Relaxed crystal structures

Zn2MnTa2O8 (C2/c), relaxed in r2SCAN+U:
{"group": "C2/c", "cell": {"a": 19.35, "b": 5.911, "c": 5.243, "beta": 90.22}, "sites": [["Zn", "8f", 0.22, 0.1522, 0.2341], ["Mn", "4e", 0, 0.156, 0.25], ["Ta", "8f", 0.1173, 0.3404, 0.7339], ["O", "8f", 0.0609, 0.1254, 0.5935], ["O", "8f", 0.0718, 0.3908, 0.0656], ["O", "8f", 0.1805, 0.396, 0.4354], ["O", "8f", 0.1941, 0.1466, 0.8649]]}

Mg2NiTa2O8 (C2/c), relaxed in r2SCAN+U:
{"group": "C2/c", "cell": {"a": 18.773, "b": 5.912, "c": 5.131, "beta": 89.84}, "sites": [["Mg", "8f", 0.228, 0.1425, 0.2459], ["Ni", "4e", 0, 0.1424, 0.25], ["Ta", "8f", 0.1144, 0.3335, 0.7451], ["O", "8f", 0.0582, 0.1216, 0.5859], ["O", "8f", 0.0694, 0.3875, 0.0832], ["O", "8f", 0.1858, 0.3974, 0.4563], ["O", "8f", 0.1906, 0.1453, 0.8827]]}

Mg2NiNb2O8 (C2/c), relaxed in r2SCAN+U:
{"group": "C2/c", "cell": {"a": 18.766, "b": 5.921, "c": 5.117, "beta": 90.69}, "sites": [["Mg", "8f", 0.2292, 0.1409, 0.253], ["Ni", "4e", 0, 0.1454, 0.25], ["Nb", "8f", 0.1141, 0.3297, 0.7551], ["O", "8f", 0.0581, 0.121, 0.9155], ["O", "8f", 0.0692, 0.3878, 0.4162], ["O", "8f", 0.1868, 0.3964, 0.0415], ["O", "8f", 0.19, 0.145, 0.6142]]}

Mg3Nb2O8 (C2/c), relaxed in r2SCAN+U:
{"group": "C2/c", "cell": {"a": 18.917, "b": 5.928, "c": 5.125, "beta": 90.42}, "sites": [["Mg", "8f", 0.2295, 0.1404, 0.2533], ["Mg", "4e", 0, 0.1533, 0.25], ["Nb", "8f", 0.1152, 0.3294, 0.758], ["O", "8f", 0.0587, 0.1224, 0.9135], ["O", "8f", 0.0703, 0.3888, 0.4207], ["O", "8f", 0.1873, 0.3954, 0.0426], ["O", "8f", 0.1905, 0.1451, 0.6148]]}
